Relaxed surfaces of TiVMoN3 (P21/m)

Miller indices refer to the conventional cell with roughly a = 4.9 Å, b = 5.2 Å, c = 4.9 Å, beta = 120.0°. A slab's termination, or an adsorbate's site, needn't be the most stable one. Unless it was free, the lattice is the bulk crystal's, which may come from another functional.

A (10-2) slab (10 Mo, 30 N, 10 Ti and 10 V atoms), relaxed in r2SCAN:
60
Lattice="5.3215 0 0 0 8.5055 0 0 0 26.1636" pbc="T T F"
Ti 3.991 1.419 7.501
V 3.991 4.296 7.648
Mo 3.991 7.049 7.616
N 2.674 0.023 8.142
N 5.308 0.023 8.142
N 0.018 5.61 8.147
N 2.643 5.61 8.147
N 2.677 2.848 8.156
N 5.305 2.848 8.156
Mo 1.33 1.416 8.933
V 1.33 4.257 8.935
Ti 1.33 7.073 8.892
V 3.991 0.034 9.839
Mo 3.991 2.814 9.858
Ti 3.991 5.654 9.876
N 0.005 1.369 10.619
N 2.656 1.369 10.619
N 0.004 4.24 10.638
N 2.657 4.24 10.638
N 0.015 7.122 10.619
N 2.646 7.122 10.619
Ti 1.33 2.822 11.422
Mo 1.33 5.661 11.415
V 1.33 8.501 11.419
Ti 3.991 1.403 12.284
V 3.991 4.236 12.294
Mo 3.991 7.082 12.291
N 2.661 2.853 13.087
N 5.321 2.853 13.087
N 0.001 5.628 13.077
N 2.66 5.628 13.077
N 0 8.493 13.082
N 2.661 8.493 13.082
Mo 1.33 1.399 13.872
V 1.33 4.245 13.869
Ti 1.33 7.077 13.879
Mo 3.991 2.82 14.749
Ti 3.991 5.659 14.741
V 3.991 8.485 14.744
N 2.676 1.358 15.545
N 5.307 1.358 15.545
N 2.665 4.241 15.526
N 5.318 4.241 15.526
N 2.666 7.111 15.544
N 5.316 7.111 15.544
Ti 1.33 2.827 16.287
Mo 1.33 5.666 16.306
V 1.33 8.447 16.324
V 3.991 4.224 17.229
Mo 3.991 7.065 17.231
Ti 3.991 1.408 17.271
N 2.678 2.871 18.017
N 5.304 2.871 18.017
N 0.017 5.632 18.008
N 2.644 5.632 18.008
N 0.014 8.458 18.021
N 2.647 8.458 18.021
Mo 1.33 1.432 18.547
V 1.33 4.184 18.516
Ti 1.33 7.061 18.663

A (20-1) slab (10 Mo, 30 N, 10 Ti and 10 V atoms), relaxed in r2SCAN:
60
Lattice="5.3215 0 0 0 8.4963 0 0 0 26.1763" pbc="T T F"
Ti 1.33 8.473 7.542
V 1.33 2.884 7.623
Mo 1.33 5.653 7.573
N 0.028 1.433 8.138
N 2.633 1.433 8.138
N 2.667 4.244 8.155
N 5.316 4.244 8.155
N 0.009 7.079 8.194
N 2.652 7.079 8.194
Ti 3.991 0.001 8.911
Mo 3.991 2.858 8.934
V 3.991 5.68 8.947
V 1.33 7.097 9.846
Mo 1.33 1.414 9.856
Ti 1.33 4.242 9.886
N 2.67 0.005 10.627
N 5.312 0.005 10.627
N 2.665 5.689 10.601
N 5.317 5.689 10.601
N 2.674 2.814 10.657
N 5.308 2.814 10.657
V 3.991 1.424 11.426
Ti 3.991 4.251 11.414
Mo 3.991 7.094 11.431
Ti 1.33 0.005 12.298
V 1.33 2.839 12.298
Mo 1.33 5.668 12.29
N 0.004 1.444 13.061
N 2.657 1.444 13.061
N 0 4.258 13.088
N 2.661 4.258 13.088
N 2.664 7.071 13.115
N 5.318 7.071 13.115
Ti 3.991 0.014 13.879
Mo 3.991 2.848 13.886
V 3.991 5.676 13.879
Mo 1.33 1.422 14.746
Ti 1.33 4.264 14.762
V 1.33 7.091 14.751
N 0.009 0.013 15.549
N 2.652 0.013 15.549
N 0.014 5.701 15.519
N 2.647 5.701 15.519
N 0.005 2.826 15.576
N 2.656 2.826 15.576
V 3.991 1.418 16.33
Ti 3.991 4.274 16.29
Mo 3.991 7.101 16.321
V 1.33 2.836 17.23
Mo 1.33 5.657 17.242
Ti 1.33 0.017 17.265
N 2.67 1.436 17.982
N 5.313 1.436 17.982
N 0.006 4.272 18.021
N 2.655 4.272 18.021
N 2.688 7.082 18.038
N 5.294 7.082 18.038
Ti 3.991 0.042 18.634
Mo 3.991 2.862 18.604
V 3.991 5.631 18.553

A (101) slab (10 Mo, 30 N, 10 Ti and 10 V atoms), relaxed in r2SCAN:
60
Lattice="5.3215 0 0 0 8.5149 0 0 0 26.1574" pbc="T T F"
Ti 3.991 2.839 7.525
Mo 3.991 0.002 7.564
V 3.991 5.707 7.67
N 2.666 7.073 8.131
N 5.316 7.073 8.131
N 2.672 1.462 8.2
N 5.31 1.462 8.2
N 2.675 4.249 8.154
N 5.307 4.249 8.154
Ti 1.33 5.65 8.897
Mo 1.33 8.511 8.927
V 1.33 2.846 8.952
V 3.991 1.436 9.85
Mo 3.991 4.241 9.842
Ti 3.991 7.098 9.884
N 0.011 0.001 10.62
N 2.65 0.001 10.62
N 0.007 2.819 10.6
N 2.653 2.819 10.6
N 0.008 5.691 10.655
N 2.652 5.691 10.655
Ti 1.33 1.413 11.417
Mo 1.33 4.251 11.43
V 1.33 7.106 11.404
Mo 3.991 0.013 12.274
Ti 3.991 2.838 12.288
V 3.991 5.672 12.296
N 0.003 7.085 13.045
N 2.658 7.085 13.045
N 2.664 1.436 13.113
N 5.319 1.436 13.113
N 0 4.261 13.079
N 2.661 4.261 13.079
V 1.33 2.849 13.862
Ti 1.33 5.683 13.869
Mo 1.33 8.508 13.883
Mo 3.991 4.27 14.727
Ti 3.991 7.108 14.74
V 3.991 1.415 14.754
N 2.672 0.005 15.537
N 5.311 0.005 15.537
N 2.669 2.831 15.502
N 5.313 2.831 15.502
N 2.668 5.703 15.558
N 5.314 5.703 15.558
Ti 1.33 1.423 16.273
Mo 1.33 4.28 16.315
V 1.33 7.085 16.308
Mo 3.991 0.01 17.23
V 3.991 5.675 17.206
Ti 3.991 2.871 17.26
N 0.005 1.448 18.026
N 2.656 1.448 18.026
N 0.014 4.272 18.004
N 2.647 4.272 18.004
N 0.011 7.059 17.957
N 2.649 7.059 17.957
V 1.33 2.814 18.488
Mo 1.33 0.004 18.593
Ti 1.33 5.682 18.633

A (12-2) slab (12 Mo, 36 N, 12 Ti and 12 V atoms), relaxed in r2SCAN:
72
Lattice="7.2411 0 0 0.0146 8.5055 0 0 0 24.3364" pbc="T T F"
Ti 3.83 7.107 7.511
N 5.407 8.494 7.528
Mo 3.83 1.47 7.58
N 5.48 2.896 7.566
V 3.804 4.176 7.618
N 1.753 4.262 7.648
N 5.322 5.644 7.585
N 1.762 1.4 7.669
N 1.732 7.111 7.677
Ti 6.999 1.413 7.978
V 6.949 4.311 8.039
Mo 6.82 7.053 7.98
Ti 2.053 2.838 9.129
Mo 2.071 5.681 9.135
V 2.061 8.482 9.111
N 0.002 0.02 9.453
N 3.64 1.366 9.52
N 0.032 2.861 9.476
N 3.649 4.253 9.509
N 0.012 5.626 9.478
N 3.662 7.129 9.455
V 5.168 0.012 9.72
Mo 5.184 2.815 9.708
Ti 5.178 5.669 9.748
Mo 0.439 1.417 10.968
V 0.44 4.249 10.983
Ti 0.434 7.089 10.972
N 5.583 1.377 11.267
N 1.968 2.867 11.277
N 5.592 4.243 11.269
N 1.971 5.636 11.269
N 5.597 7.122 11.272
N 1.97 8.499 11.27
Ti 3.493 1.412 11.578
V 3.492 4.258 11.571
Mo 3.499 7.084 11.566
Ti 6.001 2.831 12.758
Mo 6.01 5.664 12.77
V 6.017 8.49 12.765
N 3.902 -0.001 13.068
N 0.285 1.376 13.059
N 3.911 2.866 13.069
N 0.298 4.25 13.067
N 3.911 5.626 13.065
N 0.296 7.112 13.068
Mo 1.814 2.826 13.368
Ti 1.833 5.659 13.365
V 1.827 8.499 13.353
Mo 4.31 1.427 14.628
V 4.326 4.23 14.616
Ti 4.33 7.079 14.588
N 5.854 2.877 14.816
N 5.859 8.496 14.827
N 2.221 1.381 14.861
N 2.251 4.223 14.884
N 5.847 5.619 14.882
N 2.255 7.123 14.858
Ti 0.2 1.405 15.208
V 0.206 4.266 15.225
Mo 0.197 7.067 15.202
V 2.56 8.437 16.297
Ti 2.495 2.83 16.359
Mo 2.688 5.695 16.356
V 5.69 0.066 16.719
N 0.491 2.842 16.667
N 0.535 5.637 16.659
N 0.514 8.486 16.689
N 4.014 1.346 16.771
Mo 5.664 2.772 16.757
N 4.102 4.254 16.808
Ti 5.678 5.641 16.825
N 4.187 7.104 16.751
